Relaxed point defects in Th5Ga2Ge2Be4Si3 (P-6m2)

Each is one defect in a periodic cell, named by the atoms that it adds and removes. Nearby atoms may have rearranged, and its site needn't be the most stable one. Unless it was free, the lattice is the bulk crystal's, which may come from another functional.

One interstitial H atom (Be24Ga12Ge12HSi18Th30), relaxed in r2SCAN with the lattice free:
97
Lattice="-5.9868 -3.4565 0 5.9868 -3.4565 0 0 0 46.749" pbc="T T T"
Ga 0.002 -2.307 0.124
Ga 3.993 -2.307 0.124
Ga -3.989 -2.307 0.264
Th -1.977 -3.469 2.276
Th 1.997 -3.44 2.276
Th -0.015 -0.012 2.276
Ge -3.989 -4.607 4.416
Ge 0.006 -4.613 4.416
Be -3.989 -2.307 4.433
Be 0.002 -2.307 4.426
Be 3.993 -2.307 4.426
Ge -1.998 -1.157 4.416
Th -1.993 -3.46 6.585
Th 1.997 -3.458 6.585
Th 0.001 -0.003 6.585
Be 0.002 -4.611 8.681
Si -3.989 -2.307 8.698
Si 0.002 -2.307 8.702
Si 3.993 -2.307 8.702
Be -1.993 -1.155 8.681
Be 1.997 -1.155 8.681
Th -1.994 -3.459 10.815
Th 1.997 -3.459 10.815
Th 0.002 -0.003 10.815
Si 0.002 -4.611 12.93
Be -3.989 -2.307 12.947
Be 0.002 -2.307 12.946
Be 3.993 -2.307 12.946
Si -1.994 -1.155 12.93
Si 1.997 -1.155 12.93
Th -1.993 -3.459 15.06
Th 1.997 -3.459 15.06
Th 0.001 -0.003 15.06
Be 0.002 -4.611 17.163
Si -3.989 -2.307 17.205
Si 0.002 -2.307 17.205
Si 3.993 -2.307 17.205
Be -1.994 -1.155 17.163
Be 1.997 -1.155 17.163
Th -1.994 -3.459 19.293
Th 1.997 -3.459 19.293
Th 0.002 -0.003 19.293
Ge 0.002 -4.611 21.246
Ge -1.994 -1.155 21.246
Ge 1.997 -1.155 21.246
Ga -3.989 -2.307 22.114
Ga 0.002 -2.307 22.114
Ga 3.993 -2.307 22.114
Ga -3.989 -2.307 24.621
Ga 0.002 -2.307 24.62
Ga 3.993 -2.307 24.62
Ge 0.002 -4.611 25.487
Ge -1.994 -1.155 25.487
Ge 1.997 -1.155 25.487
Th -1.994 -3.459 27.441
Th 1.997 -3.459 27.441
Th 0.002 -0.003 27.441
Si -3.989 -2.307 29.528
Si 0.002 -2.307 29.53
Si 3.993 -2.307 29.53
Be 0.002 -4.611 29.571
Be -1.994 -1.155 29.571
Be 1.997 -1.155 29.571
Th -1.994 -3.459 31.673
Th 1.997 -3.46 31.673
Th 0.002 -0.002 31.673
Si 0.002 -4.611 33.801
Be -3.989 -2.307 33.788
Be 0.002 -2.307 33.79
Be 3.993 -2.307 33.79
Si -1.994 -1.155 33.801
Si 1.997 -1.155 33.801
Th -1.992 -3.46 35.92
Th 1.997 -3.457 35.92
Th 0 -0.004 35.92
Be 0.001 -4.611 38.04
Si -3.989 -2.307 38.038
Si 0.002 -2.307 38.036
Si 3.993 -2.307 38.036
Be -1.993 -1.154 38.04
Be 1.997 -1.156 38.04
Th -1.99 -3.461 40.146
Th 1.997 -3.455 40.146
Th -0.002 -0.005 40.146
Ge -0.019 -4.599 42.27
Be 0.002 -2.307 42.335
Be 3.993 -2.307 42.335
Ge 1.997 -1.179 42.27
Ge -1.973 -1.143 42.27
Be -3.989 -2.307 42.371
H -3.989 -2.307 43.953
Th -1.981 -3.467 44.45
Th 1.997 -3.444 44.45
Th -0.011 -0.01 44.45
Ga -3.989 -4.595 46.577
Ga 0.016 -4.619 46.577
Ga -2.008 -1.163 46.577
